Relaxed structures from a DFT study of these cases:
- Sn on Ga's site with added H near the interface of amorphous Al2O3 on amorphous InGa3Zn2O8
- Sn on Ga's site near the interface of amorphous Al2O3 on amorphous InGa3Zn2O8

They can include metastable forms and reference structures, such as a clean host or a free molecule. Learned potentials proposed many of the starting structures, and made any amorphous part.

A periodic cell (Al52Ga29HIn10O158SnZn20), relaxed in r2SCAN:
271
Lattice="11 0 0 0 11 0 0 0 25.3497" pbc="T T T"
Ga 8.357 3.881 0.223
O 7.858 9.37 0.218
O 0.268 9.899 0.272
In 2.504 3.887 0.432
Zn 7.552 0.326 0.707
Zn 3.603 0.66 0.667
O 5.617 7.181 0.745
Ga 9.575 9.079 0.913
Ga 5.532 5.222 0.955
Ga 3.413 7.327 0.997
O 8.942 5.438 1.147
O 3.673 5.458 1.146
O 5.778 3.171 1.21
In 10.971 6.175 1.227
O 1.496 7.721 1.183
O 8.969 2.791 1.605
O 2.98 2.268 1.666
Zn 10.909 2.856 1.677
O 3.272 10.092 1.717
O 0.348 0.974 1.762
Zn 1.42 9.707 1.893
O 8.966 10.54 2.136
O 6.248 0.328 2.162
O 0.786 4.441 2.29
O 9.844 7.775 2.298
Ga 6.006 2.067 2.623
O 5.981 5.481 2.797
Zn 8.283 6.369 2.754
O 3.904 7.801 2.768
O 7.248 7.961 3.122
Ga 10.267 0.372 3.154
Zn 8.666 3.619 3.279
Ga 5.598 7.264 3.314
Ga 2.784 1.974 3.443
Ga 3.812 9.834 3.442
In 7.259 9.985 3.446
O 0.35 9.813 3.588
O 0.94 6.688 3.828
O 7.253 2.406 3.942
O 4.609 2.495 3.867
Zn 4.744 4.537 3.888
Ga 10.705 8.042 3.918
Ga 1.246 4.781 4.05
O 2.817 0.309 4.128
O 9.957 1.822 4.305
O 8.686 5.195 4.288
Zn 2.779 7.107 4.312
O 5.39 9.72 4.364
O 1.716 2.921 4.554
O 3.077 5.178 4.66
O 8.585 10.649 4.947
O 2.92 8.886 5.036
O 5.111 7.174 5.143
Zn 1.563 10.309 5.141
Ga 8.25 1.494 5.247
Ga 5.406 2.409 5.588
O 5.843 4.217 5.608
O 10.014 7.933 5.582
O 0.474 4.675 5.786
Zn 10.639 2.901 5.86
Ga 4.611 8.816 5.95
O 6.584 1.121 6.131
In 7.742 4.971 6.176
Zn 4.717 5.812 6.392
O 8.698 2.846 6.533
In 2.381 3.833 6.52
Zn 10.69 6.278 6.565
In 9.095 9.474 6.627
O 0.431 10.251 6.654
O 3.98 2.42 6.761
O 4.53 10.429 6.947
O 7.059 8.937 7.098
O 0.898 2.446 7.417
O 9.103 5.758 7.438
O 1.243 7.027 7.48
O 6.226 5.943 7.629
Sn 6.422 10.742 7.644
O 3.545 5.087 7.735
Zn 1.336 0.552 7.774
O 4.144 8.024 7.769
Ga 0.735 8.708 7.769
O 8.514 0.199 8.046
Ga 4.338 1.926 8.497
O 9.999 8.876 8.474
In 8.021 2.362 8.584
Ga 3.74 9.776 8.592
Zn 2.803 6.688 8.691
O 3.052 0.701 8.85
O 6.063 1.329 8.822
In 6.125 7.731 8.769
O 1.92 9.526 8.851
Ga 5.399 4.815 8.975
Ga 0.328 2.748 9.19
O 7.097 4.095 9.231
Zn 8.733 5.271 9.252
O 5.483 9.769 9.393
O 9.679 3.398 9.505
O 0.093 0.85 9.603
O 4.41 3.328 9.668
O 1.572 3.966 9.817
O 7.777 7.254 9.945
Ga 9.332 10.87 9.857
O 4.836 6.312 9.968
Ga 9.472 7.974 9.999
Zn 1.757 0.015 10.326
H 7.752 9.981 10.302
O 10.084 6.303 10.382
O 8.269 1.296 10.533
O 2.121 6.931 10.629
Zn 6.494 0.099 10.716
Ga 3.011 3.373 10.845
O 10.036 9.482 11.032
In 0.728 5.428 11.202
O 2.971 9.817 11.221
O 2.413 1.729 11.463
In 9.227 2.713 11.692
Zn 7.843 6.322 11.748
Ga 4.429 6.38 11.773
Ga 2.201 8.316 11.885
O 5.372 0.982 12.033
O 0.06 3.578 12.094
O 3.526 4.685 12.057
O 8.246 4.515 12.186
Zn 3.675 0.187 12.412
O 6.084 6.942 12.396
O 10.303 1.083 12.823
Ga 1.083 1.53 12.793
O 8.536 7.875 12.936
Ga 9.922 9.123 12.874
O 3.514 7.514 12.969
O 0.694 8.36 13.045
O 0.705 5.68 13.318
Ga 6.213 1.867 13.381
O 2.013 0.042 13.467
Ga 6.78 8.262 13.532
O 8.053 2.134 13.636
O 6.007 3.68 13.649
Zn 4.133 4.131 13.767
O 6.619 10.058 13.767
Al 0.214 4.092 13.88
Al 7.855 4.096 13.851
O 1.417 2.782 14.038
Al 0.764 7.09 14.31
O 9.749 10.04 14.459
Ga 9.472 0.961 14.58
O 9.576 4.035 14.603
O 7.532 5.62 14.798
Al 3.794 7.529 14.801
O 4.245 5.724 14.995
O 5.553 1.375 15.102
O 5.81 7.634 15.084
O 3.44 9.32 15.095
Al 2.072 10.482 15.114
O 2.157 6.847 15.303
Al 6.518 10.862 15.304
O 10.384 7.3 15.352
O 3.352 3.448 15.516
Al 5.913 5.811 15.62
Al 8.821 6.508 15.728
Al 1.55 2.523 15.812
O 0.892 4.32 15.841
O 8.106 0.392 15.912
O 10.599 1.92 15.892
Al 2.595 5.156 15.855
O 2.365 0.959 16.031
Al 10.008 9.017 15.968
O 0.754 9.667 16.026
O 8.316 8.229 16.085
Al 4.858 2.709 16.155
Al 9.873 3.576 16.38
O 5.882 4.143 16.47
O 5.806 9.825 16.514
Al 6.648 8.232 16.736
Al 4.142 9.376 16.738
O 9.068 5.201 16.936
O 8.178 2.891 16.96
O 4.156 7.665 17.034
O 6.757 6.39 17.178
Al 7.394 4.444 17.363
Al 8.066 1.228 17.475
O 2.684 5.316 17.605
O 4.422 1.963 17.654
O 2.998 10.216 17.657
O 1.665 2.591 17.754
Al 1.248 9.645 17.755
Al 2.797 1.044 17.903
Al 2.969 6.993 18.145
O 10.288 9.141 18.079
O 10.442 3.494 18.184
O 1.509 7.98 18.228
O 6.642 0.637 18.333
Al 1.307 4.356 18.342
O 9.471 0.836 18.477
Al 0.037 1.82 18.509
O 6.956 8.561 18.463
O 1.012 0.234 18.563
O 0.236 5.754 18.581
Al 9.575 5.083 18.94
Al 7.356 6.857 18.931
Al 10.864 7.46 18.943
O 7.616 4.803 19.084
O 9.105 6.892 19.075
Al 5.243 1.581 19.208
Al 9.558 10.263 19.332
Al 6.484 10.085 19.379
O 3.504 0.966 19.664
O 4.834 9.371 19.656
O 3.558 6.814 19.78
O 6.065 2.934 20.127
O 1.987 4.258 20.069
O 6.064 6.462 20.089
O 0.579 1.915 20.228
O 8.066 10.097 20.226
Al 1.094 0.168 20.461
Al 6.248 4.721 20.523
O 5.815 0.484 20.623
Al 5.008 7.849 20.64
O 2.215 9.762 20.586
O 9.888 4.718 20.663
O 0.292 7.519 20.667
Al 3.89 10.501 20.669
Al 3.039 5.509 20.824
O 10.551 10.331 20.755
Al 1.401 3.041 21.242
O 4.467 4.618 21.393
Al 6.664 1.84 21.481
Al 0.137 5.848 21.525
Al 1.832 8.166 21.528
O 6.349 8.594 21.625
O 1.891 6.257 21.929
O 3.689 8.199 21.889
Al 7.708 9.582 21.89
O 8.346 2.353 21.968
O 7.284 4.889 22.031
Al 8.975 4.227 22.138
O 1.103 0.422 22.261
O 2.779 2.459 22.252
O 0.491 3.977 22.391
O 4.013 10.939 22.481
Al 10.726 10.188 22.577
Al 4.218 3.407 22.667
O 9.198 9.062 22.71
O 5.713 2.475 22.845
O 9.866 6.042 22.754
O 7.2 0.103 22.856
Al 2.575 0.83 23.041
O 0.917 8.845 23.03
Al 8.532 1.364 23.458
Al 6.658 5.762 23.45
O 5.083 6.386 23.453
Al 9.321 7.477 23.54
Al 4.29 7.906 23.491
Al 5.47 10.797 23.525
O 10.035 0.482 23.867
O 9.322 3.773 23.94
O 7.657 7.109 24.047
Al 0.088 3.965 24.068
O 5.452 9.14 24.157
O 4.098 3.488 24.429
O 2.954 8.011 24.637
O 2.153 0.55 24.694
Al 5.756 2.6 24.769
O 6.687 4.569 24.83
Al 1.126 8.392 24.774
O 5.175 0.866 24.895
O 7.586 1.921 24.864
O 0.971 5.167 24.986
O 10.341 7.702 24.975
O 0.555 2.593 25.083
Al 6.647 8.188 25.073
Al 0.443 0.75 25.226

A periodic cell (Al52Ga29HIn10O158SnZn20, charge +2), relaxed in r2SCAN:
271
Lattice="11 0 0 0 11 0 0 0 25.3497" pbc="T T T"
Ga 8.35 3.837 0.209
O 7.823 9.385 0.278
O 0.26 9.896 0.31
In 2.506 3.877 0.427
Zn 7.186 0.255 0.528
Zn 3.618 0.66 0.652
O 5.622 7.186 0.788
Ga 5.545 5.21 0.927
Ga 3.404 7.302 0.99
Ga 9.555 9.092 0.963
O 5.797 3.154 1.197
O 3.687 5.44 1.156
O 8.915 5.4 1.182
In 10.95 6.15 1.212
O 1.49 7.691 1.19
O 8.996 2.782 1.612
Zn 10.917 2.868 1.649
O 2.998 2.26 1.661
O 3.295 10.114 1.736
O 0.389 0.995 1.753
Zn 1.468 9.633 1.88
O 6.216 0.313 2.202
O 0.797 4.436 2.294
O 9.861 7.74 2.314
O 9.011 10.425 2.328
Ga 6.033 2.07 2.622
O 6.018 5.455 2.761
Zn 8.302 6.421 2.764
O 3.899 7.804 2.76
Ga 10.378 0.331 3.115
O 7.244 7.978 3.135
Zn 8.584 3.772 3.156
Ga 5.607 7.242 3.227
Ga 2.78 1.958 3.43
Ga 3.84 9.854 3.452
In 7.265 9.994 3.47
O 0.426 9.76 3.601
O 4.614 2.511 3.842
Zn 4.717 4.566 3.811
O 7.34 2.415 3.874
O 0.964 6.653 3.856
Ga 10.748 8.006 3.916
Ga 1.252 4.757 4.058
O 2.853 0.316 4.173
O 8.712 5.234 4.3
Zn 2.8 7.081 4.288
O 5.398 9.751 4.412
O 10.03 1.492 4.501
O 1.699 2.887 4.557
O 3.083 5.144 4.674
O 2.926 8.858 5.045
O 5.137 7.144 5.087
Zn 1.587 10.289 5.144
Ga 8.271 1.571 5.233
O 8.091 10.635 5.38
O 5.855 4.278 5.529
Ga 5.306 2.533 5.577
O 10.078 7.915 5.601
Zn 10.707 2.83 5.835
O 0.493 4.64 5.808
Ga 4.598 8.737 5.911
In 7.791 4.94 6.181
O 6.609 1.488 6.254
Zn 4.758 5.797 6.362
O 8.787 2.874 6.535
In 2.382 3.826 6.553
Zn 10.722 6.233 6.606
In 9.252 9.427 6.698
O 0.54 10.189 6.729
O 3.946 2.369 6.79
O 4.684 10.327 6.959
Sn 6.628 10.746 7.21
O 7.239 8.876 7.344
O 0.911 2.422 7.454
O 9.13 5.738 7.492
O 1.29 6.951 7.531
O 6.275 5.85 7.615
Zn 1.429 0.571 7.736
O 3.618 5.032 7.739
O 4.215 7.95 7.724
Ga 0.861 8.65 7.836
O 8.669 0.185 8.098
Ga 4.455 1.753 8.467
In 7.945 2.217 8.537
O 10.13 8.901 8.58
Ga 3.814 9.67 8.561
Zn 2.877 6.629 8.715
O 3.117 0.559 8.793
O 6.108 0.973 8.765
In 6.181 7.617 8.759
Ga 5.381 4.71 8.921
O 2.05 9.33 8.991
Ga 0.323 2.696 9.22
O 7.086 3.958 9.2
Zn 8.757 5.125 9.269
O 0.218 0.782 9.632
O 9.6 3.149 9.576
O 4.454 3.173 9.633
O 5.325 9.457 9.69
O 1.578 3.914 9.808
H 5.749 10.326 9.793
Ga 9.575 10.827 9.784
O 4.854 6.211 9.923
O 7.822 7.187 9.96
Ga 9.529 7.844 9.986
O 10.197 6.191 10.288
Zn 1.897 10.957 10.33
O 8.296 0.88 10.733
O 2.28 6.856 10.725
Ga 3.046 3.283 10.797
O 9.764 9.416 11.052
In 0.803 5.359 11.233
O 2.974 9.802 11.38
O 2.388 1.686 11.451
In 9.156 2.634 11.715
Zn 7.718 6.291 11.732
Ga 4.286 6.386 11.695
Zn 7.069 0.202 12.032
O 3.47 4.627 12.011
Ga 2.195 8.299 11.961
O 0.04 3.485 12.087
O 8.245 4.521 12.137
O 5.277 1.068 12.196
O 5.976 6.983 12.304
Zn 3.614 0.202 12.535
Ga 1.028 1.577 12.775
O 10.233 1.105 12.931
Ga 9.856 9.054 12.909
O 3.458 7.451 13.042
O 8.462 7.831 12.951
O 0.613 8.296 13.011
O 0.646 5.632 13.325
O 7.821 2.161 13.439
O 1.894 0.071 13.498
Ga 5.956 2.175 13.456
Ga 6.715 8.2 13.501
O 6.706 10.105 13.626
O 5.912 3.957 13.71
Al 7.842 4.14 13.811
Zn 3.959 4.25 13.794
Al 0.165 4.045 13.89
O 1.412 2.786 14.055
Al 0.702 7.051 14.313
O 9.756 9.986 14.493
O 9.519 3.901 14.582
Ga 9.6 0.882 14.699
O 7.552 5.659 14.767
Al 3.735 7.539 14.864
O 5.793 7.649 15.043
O 5.512 1.46 15.141
O 4.191 5.757 15.076
O 3.409 9.36 15.068
Al 2.034 10.515 15.135
Al 6.522 10.958 15.221
O 2.083 6.859 15.326
O 10.346 7.284 15.375
O 3.301 3.486 15.553
Al 5.908 5.787 15.574
Al 1.55 2.536 15.84
O 0.822 4.319 15.848
Al 8.763 6.544 15.786
O 8.102 0.459 15.854
Al 2.522 5.186 15.902
O 10.632 1.895 15.968
Al 10.02 8.99 16.03
O 2.379 0.979 16.052
O 8.301 8.277 16.093
O 0.746 9.684 16.057
Al 4.799 2.763 16.225
Al 9.865 3.578 16.398
O 5.807 9.863 16.374
O 5.871 4.16 16.483
Al 6.626 8.265 16.7
Al 4.141 9.441 16.699
O 9.05 5.191 16.921
O 8.166 2.888 16.974
O 4.124 7.72 16.989
O 6.769 6.418 17.125
Al 7.386 4.438 17.369
Al 8.038 1.229 17.478
O 2.651 5.344 17.635
O 4.389 2.003 17.708
O 3.01 10.236 17.673
O 1.651 2.611 17.773
Al 1.261 9.656 17.78
Al 2.78 1.063 17.939
O 10.277 9.14 18.075
O 10.417 3.5 18.203
Al 2.973 7.025 18.152
O 1.502 7.99 18.246
O 6.605 0.626 18.305
Al 1.286 4.365 18.383
O 6.892 8.588 18.427
O 9.447 0.82 18.466
Al 0.013 1.825 18.508
O 1.006 0.246 18.57
O 0.212 5.761 18.59
Al 9.551 5.097 18.948
Al 7.331 6.887 18.904
O 9.081 6.914 19.043
Al 10.851 7.465 18.952
O 7.596 4.828 19.077
Al 5.229 1.591 19.239
Al 9.54 10.255 19.334
Al 6.464 10.102 19.387
O 3.494 0.963 19.696
O 4.822 9.386 19.68
O 3.568 6.826 19.781
O 6.061 2.958 20.127
O 1.983 4.266 20.084
O 6.067 6.492 20.092
O 0.558 1.923 20.231
O 8.05 10.055 20.217
Al 1.065 0.178 20.47
Al 6.244 4.746 20.521
O 5.853 0.507 20.629
O 2.174 9.755 20.582
O 9.864 4.742 20.668
O 0.261 7.525 20.679
Al 4.999 7.862 20.657
Al 3.84 10.479 20.676
Al 3.034 5.524 20.828
O 10.524 10.343 20.761
Al 1.389 3.045 21.244
O 4.465 4.638 21.406
Al 6.676 1.874 21.474
Al 0.122 5.853 21.534
Al 1.806 8.166 21.538
O 6.318 8.613 21.671
O 1.879 6.271 21.927
O 3.669 8.213 21.898
Al 7.707 9.574 21.894
O 8.351 2.361 21.973
O 7.276 4.9 22.033
Al 8.97 4.236 22.147
O 1.093 0.422 22.265
O 2.766 2.465 22.255
O 0.479 3.989 22.383
O 4.002 10.945 22.474
Al 10.711 10.187 22.584
Al 4.21 3.408 22.66
O 9.191 9.058 22.72
O 5.702 2.466 22.84
O 9.86 6.04 22.777
O 7.219 0.089 22.878
Al 2.564 0.837 23.035
O 0.899 8.844 23.045
Al 6.652 5.776 23.448
Al 8.546 1.368 23.462
O 5.077 6.401 23.497
Al 4.274 7.918 23.498
Al 5.475 10.777 23.471
Al 9.316 7.479 23.554
O 10.044 0.477 23.876
O 9.329 3.764 23.943
Al 0.093 3.963 24.061
O 7.651 7.116 24.067
O 5.438 9.148 24.181
O 4.098 3.461 24.429
O 2.94 8.014 24.648
O 2.169 0.534 24.692
Al 5.768 2.616 24.745
O 6.681 4.563 24.813
Al 1.105 8.384 24.783
O 5.258 0.821 24.909
O 7.586 1.946 24.852
O 0.974 5.163 24.986
O 10.316 7.709 25.003
O 0.577 2.587 25.068
Al 6.633 8.184 25.085
Al 0.455 0.741 25.217

A periodic cell (Al52Ga29HIn10O158SnZn20, charge +2), relaxed in r2SCAN:
271
Lattice="11 0 0 0 11 0 0 0 25.3497" pbc="T T T"
Ga 8.369 3.831 0.186
O 7.774 9.38 0.309
O 0.28 9.871 0.312
In 2.527 3.873 0.366
Zn 7.19 0.296 0.57
Zn 3.625 0.63 0.714
O 5.548 7.166 0.714
Ga 9.545 9.112 0.932
Ga 5.631 5.255 0.987
Ga 3.476 7.317 1.075
O 5.772 3.229 1.186
O 3.696 5.376 1.33
O 8.843 5.395 1.267
In 10.915 6.175 1.294
O 1.519 7.678 1.259
O 9.108 2.786 1.526
Zn 0.019 2.864 1.601
O 0.413 0.98 1.724
O 2.934 2.272 1.661
Zn 1.477 9.63 1.911
O 3.318 10.123 1.885
O 6.2 0.426 2.24
O 8.967 10.492 2.244
O 9.765 7.798 2.32
O 0.696 4.467 2.367
Ga 6.03 2.202 2.66
Zn 8.215 6.476 2.823
O 5.91 5.517 2.892
O 3.922 7.801 2.894
Zn 8.749 3.898 3.039
Ga 10.331 0.381 3.063
Zn 4.184 4.669 3.271
O 7.127 7.973 3.312
Ga 2.724 1.989 3.447
In 7.242 10.005 3.386
Ga 5.53 7.207 3.645
O 0.355 9.804 3.572
Ga 3.832 9.875 3.637
O 4.516 2.734 3.745
O 7.426 2.656 3.726
O 0.749 6.677 3.921
Ga 10.584 8.092 3.967
Ga 1.083 4.762 4.145
O 2.868 0.384 4.274
O 8.793 5.298 4.309
Zn 2.588 7.12 4.251
O 9.973 1.532 4.441
O 1.616 2.887 4.585
O 2.927 5.206 4.618
O 5.442 9.856 4.563
Ga 8.159 1.627 5.076
O 2.75 8.884 5.062
Zn 1.454 10.419 5.111
O 8.061 10.681 5.299
O 4.92 7.256 5.429
Ga 5.173 2.771 5.489
O 6.294 1.384 5.584
O 5.944 4.374 5.637
O 9.914 8.051 5.64
Zn 10.666 2.708 5.905
O 0.376 4.605 5.904
In 7.877 4.894 6.183
Ga 3.978 8.52 6.403
Sn 6.119 10.622 6.43
O 8.666 2.76 6.506
Zn 4.788 5.673 6.474
In 2.273 3.846 6.616
Zn 10.701 6.369 6.568
O 0.462 10.294 6.694
O 3.89 2.443 6.757
In 9.118 9.588 6.833
O 4.271 10.232 7.084
O 1.419 7.111 7.293
O 7.045 9.096 7.321
O 0.916 2.312 7.514
O 9.18 5.7 7.508
O 3.475 5.093 7.746
Ga 0.822 8.737 7.749
Zn 1.633 0.489 7.761
O 6.28 5.944 7.756
O 6.158 0.935 8.195
O 4.073 8.033 8.249
O 9.059 0.205 8.252
Ga 4.548 1.826 8.39
O 10.115 8.609 8.434
In 7.986 2.02 8.497
Zn 2.737 6.567 8.786
In 6.2 7.755 8.816
O 1.889 9.693 8.856
O 3.251 0.718 9.017
O 7.182 3.847 9.121
Ga 5.574 4.758 9.07
Ga 3.79 9.804 9.072
Zn 8.856 4.938 9.223
Ga 0.36 2.646 9.281
H 6.045 10.523 9.261
O 9.62 3.081 9.571
O 4.554 3.227 9.599
O 1.596 3.92 9.827
O 5.633 9.854 9.867
Ga 9.521 7.852 9.958
Ga 9.609 10.929 9.995
O 0.214 0.921 10.05
O 4.944 6.196 10.066
O 7.749 7.52 10.119
Zn 1.861 0.065 10.447
O 9.964 6.13 10.42
O 1.946 6.922 10.573
O 8.14 0.846 10.759
Ga 3.125 3.319 10.763
O 9.929 9.404 11.027
O 3.113 9.731 11.143
In 0.694 5.328 11.224
O 2.486 1.757 11.522
Zn 6.65 10.804 11.587
In 9.126 2.56 11.719
Zn 7.952 6.283 11.705
Ga 4.567 6.263 11.854
Ga 2.248 8.238 11.854
O 3.55 4.625 12.023
O 0.015 3.461 12.106
O 8.227 4.438 12.136
O 5.284 1.059 12.159
Zn 3.621 0.221 12.485
O 6.193 6.831 12.453
Ga 1.016 1.599 12.725
O 10.253 1.036 12.863
O 3.559 7.447 12.924
Ga 9.961 9.086 12.892
O 8.623 7.799 12.989
O 0.732 8.325 13.013
O 0.651 5.635 13.305
O 1.915 0.011 13.38
Ga 6.12 2.037 13.43
O 7.975 2.152 13.618
Ga 6.878 8.139 13.569
O 6.682 10.024 13.55
O 5.965 3.823 13.678
Zn 4.021 4.108 13.784
Al 7.866 4.117 13.833
Al 0.194 4.051 13.908
O 1.416 2.759 14.042
Al 0.745 7.055 14.293
O 9.766 9.997 14.475
Ga 9.504 0.92 14.618
O 9.557 3.992 14.61
O 7.559 5.631 14.788
Al 3.789 7.51 14.791
O 4.237 5.713 15.001
O 3.424 9.326 15.013
O 5.54 1.378 15.1
O 5.816 7.619 15.052
Al 2.031 10.474 15.052
Al 6.532 10.865 15.169
O 2.15 6.828 15.259
O 10.397 7.272 15.374
O 3.341 3.436 15.533
Al 5.921 5.771 15.592
Al 1.552 2.502 15.817
O 0.885 4.306 15.833
Al 8.826 6.495 15.752
O 8.089 0.383 15.853
O 10.6 1.897 15.905
Al 2.581 5.156 15.865
O 2.364 0.93 15.995
Al 10.025 8.984 15.998
O 0.768 9.646 16.017
O 8.309 8.222 16.056
Al 4.846 2.701 16.181
Al 9.853 3.546 16.396
O 5.818 9.82 16.366
O 5.885 4.123 16.469
Al 6.636 8.225 16.706
Al 4.144 9.408 16.652
O 9.058 5.172 16.942
O 8.168 2.858 16.969
O 4.142 7.694 16.973
O 6.75 6.384 17.157
Al 7.389 4.417 17.373
Al 8.047 1.186 17.454
O 2.68 5.328 17.605
O 3.028 10.208 17.643
O 4.413 1.951 17.667
O 1.665 2.571 17.744
Al 1.275 9.636 17.742
Al 2.799 1.026 17.906
Al 2.992 7.009 18.136
O 10.287 9.122 18.055
O 10.44 3.473 18.188
O 1.517 7.974 18.228
O 6.623 0.599 18.312
Al 1.306 4.346 18.339
O 6.929 8.572 18.424
O 9.461 0.797 18.456
Al 0.031 1.797 18.507
O 1.023 0.215 18.561
O 0.23 5.74 18.579
Al 9.569 5.078 18.941
Al 7.348 6.867 18.908
Al 10.87 7.447 18.938
O 7.61 4.8 19.084
O 9.099 6.892 19.052
Al 5.245 1.563 19.216
Al 9.554 10.231 19.328
Al 6.485 10.079 19.383
O 3.514 0.942 19.672
O 4.849 9.361 19.695
O 3.576 6.818 19.774
O 6.066 2.936 20.116
O 1.996 4.244 20.055
O 6.081 6.477 20.094
O 0.577 1.896 20.231
O 8.066 10.04 20.227
Al 1.083 0.151 20.468
Al 6.255 4.728 20.507
O 5.859 0.488 20.632
O 2.202 9.745 20.593
O 9.882 4.716 20.666
O 0.283 7.511 20.668
Al 5.014 7.841 20.675
Al 3.87 10.475 20.674
Al 3.042 5.506 20.802
O 10.542 10.315 20.759
Al 1.404 3.036 21.23
O 4.472 4.617 21.377
Al 6.677 1.861 21.466
Al 0.138 5.841 21.525
Al 1.825 8.149 21.535
O 6.341 8.579 21.691
O 1.897 6.251 21.916
O 3.675 8.199 21.912
Al 7.716 9.559 21.902
O 8.353 2.34 21.98
O 7.286 4.882 22.025
Al 8.973 4.214 22.134
O 1.1 0.394 22.278
O 2.773 2.443 22.25
O 0.52 3.997 22.381
O 4.017 10.941 22.476
Al 4.217 3.394 22.63
Al 10.729 10.158 22.586
O 9.203 9.048 22.738
O 5.705 2.454 22.838
O 9.88 6.037 22.773
O 7.222 0.068 22.9
Al 2.575 0.815 23.042
O 0.915 8.809 23.063
Al 6.664 5.775 23.431
O 5.086 6.388 23.447
Al 8.542 1.343 23.468
Al 4.266 7.892 23.513
Al 5.473 10.785 23.494
Al 9.332 7.465 23.562
O 10.048 0.462 23.889
O 9.35 3.769 23.929
Al 0.11 3.974 24.053
O 7.659 7.114 24.077
O 5.412 9.148 24.186
O 4.11 3.499 24.4
O 2.206 0.492 24.708
Al 5.767 2.64 24.742
O 2.955 7.956 24.702
O 7.578 1.958 24.849
O 6.709 4.583 24.809
Al 1.125 8.348 24.811
O 5.247 0.839 24.932
O 0.644 2.577 25.012
O 0.95 5.162 25.047
O 10.322 7.684 25.029
Al 6.611 8.181 25.066
Al 0.479 0.721 25.199
